Relaxed point defects in Re6GaAs13 (R3m)

Each is one defect in a periodic cell, named by the atoms that it adds and removes. Nearby atoms may have rearranged, and its site needn't be the most stable one. Unless it was free, the lattice is the bulk crystal's, which may come from another functional.

One interstitial H atom (As52Ga4HRe24, charge +1), loosely relaxed in r2SCAN:
81
Lattice="6.1975 -3.5782 -10.1086 0 7.1563 -10.1086 6.1975 3.5782 10.1086" pbc="T T T"
Ga 6.19 3.314 -17.684
As 6.175 3.57 -15.148
Re 6.171 1.155 -14.329
Re 4.082 4.789 -14.34
Re 8.265 4.791 -14.34
As 6.174 1.301 -11.789
As 4.212 4.709 -11.796
As 8.151 4.717 -11.792
As 6.174 -1.152 -10.971
Re 4.012 2.322 -10.957
Re 8.342 2.325 -10.956
As 2.069 5.94 -10.981
As 10.266 5.933 -10.987
Re 6.179 6.077 -10.959
Ga 6.178 3.579 -10.116
As 4.624 0.933 -8.857
As 7.722 0.937 -8.855
As 3.108 3.553 -8.866
As 9.247 3.553 -8.862
As 4.657 6.244 -8.866
As 7.697 6.252 -8.864
Re 6.175 -1.071 -8.402
Re 2.149 5.887 -8.434
Re 10.209 5.89 -8.436
As 6.175 3.588 -7.602
H 5.986 -2.212 -7.118
Re 4.08 4.789 -6.754
Re 8.271 4.794 -6.753
Re 6.172 1.174 -6.744
As 4.605 -0.809 -6.281
As 7.736 -0.834 -6.307
As 1.539 4.485 -6.323
As 10.811 4.485 -6.326
As 3.054 7.139 -6.334
As 9.3 7.144 -6.338
As 4.064 2.377 -5.916
As 8.27 2.384 -5.912
As 6.176 6.009 -5.925
As 6.175 1.312 -4.194
As 4.212 4.712 -4.211
As 8.149 4.719 -4.207
As 3.045 -0.019 -3.794
As 9.301 -0.016 -3.803
As 1.498 2.669 -3.799
As 10.851 2.666 -3.801
As 4.621 8.073 -3.813
As 7.727 8.078 -3.809
As 6.176 -1.142 -3.395
Re 4.005 2.326 -3.368
Re 8.345 2.329 -3.368
As 2.075 5.944 -3.393
As 10.26 5.936 -3.398
Re 6.179 6.076 -3.377
Ga 6.175 3.578 -2.526
Re 2.067 1.208 -1.687
Re 10.278 1.205 -1.695
Re 6.171 8.307 -1.708
As 4.619 0.918 -1.277
As 7.728 0.923 -1.275
As 3.097 3.559 -1.277
As 9.251 3.557 -1.274
As 4.651 6.239 -1.285
As 7.702 6.243 -1.284
As 6.172 3.573 -0.019
As 10.405 1.124 0.842
Re 6.169 1.157 0.828
Re 4.077 4.78 0.829
Re 8.269 4.786 0.831
As 6.175 8.394 0.818
As 1.948 1.129 0.86
As 4.066 2.356 1.655
As 8.264 2.366 1.659
As 6.173 5.983 1.661
As 6.172 1.299 3.37
As 4.214 4.712 3.371
As 8.144 4.722 3.375
Re 4.014 2.328 4.209
Re 8.338 2.331 4.21
Re 6.177 6.077 4.21
Ga 6.174 3.578 5.059
As 6.173 3.574 7.57

One interstitial H atom (As52Ga4HRe24, charge -1), loosely relaxed in r2SCAN:
81
Lattice="6.1975 -3.5782 -10.1086 0 7.1563 -10.1086 6.1975 3.5782 10.1086" pbc="T T T"
Ga 6.205 3.574 -17.677
As 6.193 3.58 -15.184
Re 4.102 4.788 -14.379
Re 6.183 1.161 -14.324
Re 8.284 4.799 -14.323
H 5.927 3.727 -12.506
As 4.676 4.457 -11.944
As 6.194 1.294 -11.777
As 8.176 4.723 -11.777
As 6.196 -1.137 -10.974
As 2.17 5.903 -11.004
As 10.277 5.935 -10.976
Re 4.026 2.269 -10.923
Re 8.359 2.331 -10.938
Re 6.246 6.113 -10.921
Ga 6.234 3.556 -9.99
As 3.129 3.569 -8.878
As 4.673 6.24 -8.876
As 4.642 0.913 -8.84
As 7.749 0.919 -8.847
As 9.277 3.564 -8.847
As 7.727 6.259 -8.839
Re 6.201 -1.08 -8.42
Re 2.167 5.905 -8.399
Re 10.234 5.905 -8.421
As 6.191 3.582 -7.528
Re 6.194 1.16 -6.739
Re 4.098 4.79 -6.74
Re 8.29 4.789 -6.738
As 4.67 -0.903 -6.336
As 7.72 -0.903 -6.329
As 1.545 4.504 -6.323
As 10.841 4.5 -6.33
As 3.07 7.144 -6.324
As 9.315 7.143 -6.337
As 4.068 2.36 -5.917
As 8.31 2.359 -5.919
As 6.189 6.028 -5.916
As 6.192 1.337 -4.205
As 4.224 4.718 -4.199
As 8.139 4.705 -4.203
As 3.08 -0.036 -3.781
As 9.327 -0.012 -3.798
As 1.517 2.676 -3.796
As 10.873 2.663 -3.797
As 4.64 8.082 -3.797
As 7.768 8.086 -3.782
As 6.214 -1.068 -3.422
Re 4.029 2.331 -3.363
Re 8.363 2.329 -3.367
As 10.228 5.888 -3.423
As 2.079 5.956 -3.382
Re 6.195 6.079 -3.363
Ga 6.185 3.586 -2.499
Re 2.088 1.235 -1.696
Re 10.303 1.207 -1.69
Re 6.172 8.308 -1.695
As 4.637 0.9 -1.271
As 7.758 0.941 -1.264
As 9.263 3.545 -1.264
As 3.119 3.567 -1.269
As 4.668 6.249 -1.269
As 7.736 6.269 -1.27
As 6.19 3.582 0.004
As 1.96 1.112 0.834
As 10.442 1.128 0.85
Re 6.193 1.17 0.845
Re 4.098 4.789 0.84
Re 8.281 4.786 0.846
As 6.214 8.484 0.833
As 4.074 2.351 1.657
As 8.295 2.367 1.667
As 6.198 6.027 1.658
As 6.192 1.312 3.381
As 4.246 4.705 3.372
As 8.16 4.717 3.382
Re 4.028 2.329 4.217
Re 8.357 2.333 4.21
Re 6.196 6.081 4.218
Ga 6.201 3.576 5.09
As 6.213 3.569 7.604

One interstitial H atom (As52Ga4HRe24, atomic moments summing to 0.8 μB), loosely relaxed in r2SCAN:
81
Lattice="6.1975 -3.5782 -10.1086 0 7.1563 -10.1086 6.1975 3.5782 10.1086" pbc="T T T"
Ga 6.197 3.579 -17.675
As 6.197 3.578 -15.189
Re 4.104 4.786 -14.375
Re 6.187 1.159 -14.325
Re 8.287 4.797 -14.324
H 5.969 3.709 -12.524
As 4.707 4.439 -11.954
As 6.199 1.276 -11.776
As 8.195 4.729 -11.775
As 6.192 -1.14 -10.969
As 10.279 5.941 -10.97
Re 4.03 2.268 -10.927
Re 8.361 2.33 -10.941
As 1.994 6.004 -10.945
Re 6.249 6.11 -10.927
Ga 6.251 3.547 -9.984
As 3.13 3.567 -8.879
As 4.674 6.24 -8.878
As 4.642 0.914 -8.842
As 7.751 0.922 -8.846
As 9.275 3.56 -8.846
As 7.726 6.258 -8.842
Re 6.202 -1.077 -8.417
Re 2.161 5.909 -8.412
Re 10.231 5.903 -8.418
As 6.191 3.582 -7.527
Re 6.195 1.163 -6.739
Re 4.097 4.79 -6.746
Re 8.288 4.788 -6.738
As 4.673 -0.904 -6.332
As 7.721 -0.903 -6.328
As 1.549 4.503 -6.325
As 10.841 4.499 -6.329
As 3.073 7.141 -6.325
As 9.316 7.141 -6.333
As 4.073 2.362 -5.915
As 8.308 2.36 -5.918
As 6.189 6.023 -5.914
As 6.195 1.336 -4.205
As 4.228 4.716 -4.2
As 8.141 4.702 -4.205
As 3.081 -0.037 -3.785
As 9.327 -0.012 -3.801
As 1.52 2.676 -3.797
As 10.873 2.663 -3.8
As 4.641 8.079 -3.798
As 7.769 8.084 -3.786
As 6.226 -1.064 -3.43
Re 4.028 2.325 -3.361
Re 8.364 2.327 -3.366
As 10.23 5.874 -3.43
As 2.082 5.954 -3.384
Re 6.199 6.082 -3.361
Ga 6.186 3.585 -2.502
Re 2.079 1.231 -1.69
Re 10.303 1.207 -1.69
Re 6.171 8.317 -1.691
As 4.64 0.899 -1.27
As 7.76 0.941 -1.262
As 9.263 3.543 -1.262
As 3.121 3.568 -1.272
As 4.669 6.247 -1.271
As 7.738 6.266 -1.269
As 6.192 3.581 -0.003
Re 6.195 1.17 0.845
Re 4.1 4.788 0.839
Re 8.282 4.784 0.846
As 1.98 1.144 0.854
As 10.437 1.131 0.854
As 6.196 8.45 0.854
As 4.092 2.362 1.663
As 8.292 2.369 1.672
As 6.198 6.006 1.664
As 6.194 1.306 3.382
As 4.241 4.708 3.374
As 8.166 4.718 3.383
Re 4.029 2.327 4.215
Re 8.36 2.331 4.216
Re 6.197 6.081 4.216
Ga 6.199 3.577 5.06
As 6.194 3.579 7.565
